Relaxed crystal structures

Cu8SiS6 (Pmn21), relaxed in HSE06:
{"group": "Pmn2_1", "cell": {"a": 7.021, "b": 6.931, "c": 9.757}, "sites": [["Cu", "2a", 0, 0.105, 0], ["Cu", "2a", 0, 0.2319, 0.4545], ["Cu", "4b", 0.2115, 0.0237, 0.233], ["Cu", "4b", 0.2038, 0.6088, 0.8267], ["Cu", "4b", 0.2026, 0.6473, 0.1287], ["Si", "2a", 0, 0.7486, 0.4826], ["S", "2a", 0, 0.2757, 0.2231], ["S", "2a", 0, 0.5039, 0.6145], ["S", "2a", 0, 0.7696, 0.9743], ["S", "2a", 0, 0.9911, 0.6124], ["S", "4b", 0.2487, 0.2562, 0.8639]]}

CuAlTeS (Cc), relaxed in HSE06:
{"group": "Cc", "cell": {"a": 8.061, "b": 8.063, "c": 6.819, "beta": 124.74}, "sites": [["Cu", "4a", 0.9825, 0.8496, 0], ["Al", "4a", 0.526, 0.8934, -0.0012], ["S", "4a", 0.6301, 0.8818, 0.7492], ["Te", "4a", 0.1328, 0.8774, 0.7495]]}

CuAlTe2 (Pmc21), relaxed in HSE06:
{"group": "Pmc2_1", "cell": {"a": 4.24, "b": 7.417, "c": 7.037}, "sites": [["Cu", "2a", 0, 0.328, 0], ["Al", "2b", 0.5, 0.8391, -0.0071], ["Te", "2a", 0, 0.3397, 0.3693], ["Te", "2b", 0.5, 0.829, 0.3679]]}

Cu2BeSiSe4 (I-4), relaxed in HSE06:
{"group": "I-4", "cell": {"a": 5.506, "c": 10.482}, "sites": [["Cu", "2a", 0, 0, 0], ["Cu", "2c", 0, 0.5, 0.25], ["Si", "2b", 0, 0, 0.5], ["Be", "2d", 0, 0.5, 0.75], ["Se", "8g", 0.2755, 0.2468, 0.128]]}

Cu2BeSiTeSe3 (Pc), relaxed in HSE06:
{"group": "Pn", "cell": {"a": 7.906, "b": 6.635, "c": 6.455, "beta": 91.17}, "sites": [["Cu", "2a", 0.25, 0.3137, 0.008], ["Cu", "2a", 0.5102, 0.8514, 0.0089], ["Be", "2a", 0.7525, 0.3273, 0.9751], ["Si", "2a", 0.9905, 0.8295, 0.0008], ["Se", "2a", 0.2549, 0.3418, 0.3835], ["Te", "2a", 0.7477, 0.3281, 0.3552], ["Se", "2a", 0.0129, 0.8123, 0.3588], ["Se", "2a", 0.4856, 0.8426, 0.3839]]}

Cu2BeSiTeSe3 (Pc), relaxed in HSEsol:
{"group": "Pn", "cell": {"a": 7.785, "b": 6.657, "c": 6.342, "beta": 89.66}, "sites": [["Cu", "2a", 0.25, 0.3425, 0.985], ["Cu", "2a", 0.4911, 0.8518, 0.0109], ["Be", "2a", 0.7523, 0.2992, 0.0061], ["Si", "2a", 0.0088, 0.8323, 0.0036], ["Te", "2a", 0.2504, 0.3539, 0.384], ["Se", "2a", 0.7466, 0.3141, 0.3602], ["Se", "2a", 0.0108, 0.8165, 0.3666], ["Se", "2a", 0.4919, 0.8427, 0.388]]}

Cu2BeSiSe2S2 (Pc), relaxed in HSE06:
{"group": "Pn", "cell": {"a": 7.508, "b": 6.414, "c": 6.099, "beta": 89.98}, "sites": [["Cu", "2a", 0.255, 0.3489, 0.992], ["Cu", "2a", 0.4798, 0.8557, 0.9911], ["Be", "2a", 0.7353, 0.3132, 0.0054], ["Si", "2a", -0.0028, 0.8177, 0.0022], ["Se", "2a", 0.2478, 0.3541, 0.3881], ["S", "2a", 0.7302, 0.3149, 0.3551], ["S", "2a", 0.0068, 0.8093, 0.3566], ["Se", "2a", 0.4821, 0.8443, 0.3874]]}

Cu2BeSiTeS3 (Pc), relaxed in HSE06:
{"group": "Pn", "cell": {"a": 7.569, "b": 6.491, "c": 6.123, "beta": 89.5}, "sites": [["Cu", "2a", 0.25, 0.347, 0.975], ["Cu", "2a", 0.4781, 0.8607, 0.0255], ["Be", "2a", 0.7494, 0.283, 0.017], ["Si", "2a", 0.0105, 0.8357, 0.0131], ["Te", "2a", 0.2467, 0.3582, 0.3928], ["S", "2a", 0.7391, 0.3023, 0.3658], ["S", "2a", 0.0129, 0.817, 0.3669], ["S", "2a", 0.4864, 0.851, 0.4023]]}

Cu2BeSiSeS3 (Pc), relaxed in HSE06:
{"group": "Pn", "cell": {"a": 7.415, "b": 6.289, "c": 6.034, "beta": 89.92}, "sites": [["Cu", "2a", 0.25, 0.3385, 0.988], ["Cu", "2a", 0.4879, 0.8521, 0.0129], ["Be", "2a", 0.7512, 0.3057, 0.0039], ["Si", "2a", 0.0045, 0.8272, 0.0019], ["Se", "2a", 0.2553, 0.3533, 0.3891], ["S", "2a", 0.7391, 0.3125, 0.3572], ["S", "2a", 0.0146, 0.8126, 0.3587], ["S", "2a", 0.4866, 0.8485, 0.3935]]}

Cu2BeSiSe2S2 (P1), relaxed in HSE06:
{"group": "P1", "cell": {"a": 5.361, "b": 5.359, "c": 6.389, "alpha": 64.75, "beta": 64.54, "gamma": 90}, "sites": [["Cu", "1a", 0, 0.018, 0], ["Cu", "1a", 0.7762, 0.2435, 0.5004], ["Be", "1a", 0.2323, 0.744, 0.4998], ["Si", "1a", 0.5001, 0.4819, -0.0002], ["S", "1a", 0.1549, 0.1132, 0.2516], ["Se", "1a", 0.5949, 0.6146, 0.2581], ["Se", "1a", 0.3734, 0.8463, 0.7428], ["S", "1a", 0.8756, 0.4005, 0.7471]]}

Cu2BeSiSe2S2 (Pc), relaxed in HSE06:
{"group": "Pn", "cell": {"a": 7.521, "b": 6.341, "c": 6.144, "beta": 89.47}, "sites": [["Cu", "2a", 0.243, 0.3473, 0.992], ["Cu", "2a", 0.4938, 0.8334, 0.0161], ["Be", "2a", 0.765, 0.3108, 0.0078], ["Si", "2a", 0.0098, 0.8305, 0.9911], ["Se", "2a", 0.2637, 0.3541, 0.3865], ["S", "2a", 0.7438, 0.3115, 0.3543], ["Se", "2a", 0.0169, 0.8141, 0.3628], ["S", "2a", 0.4926, 0.8448, 0.3902]]}
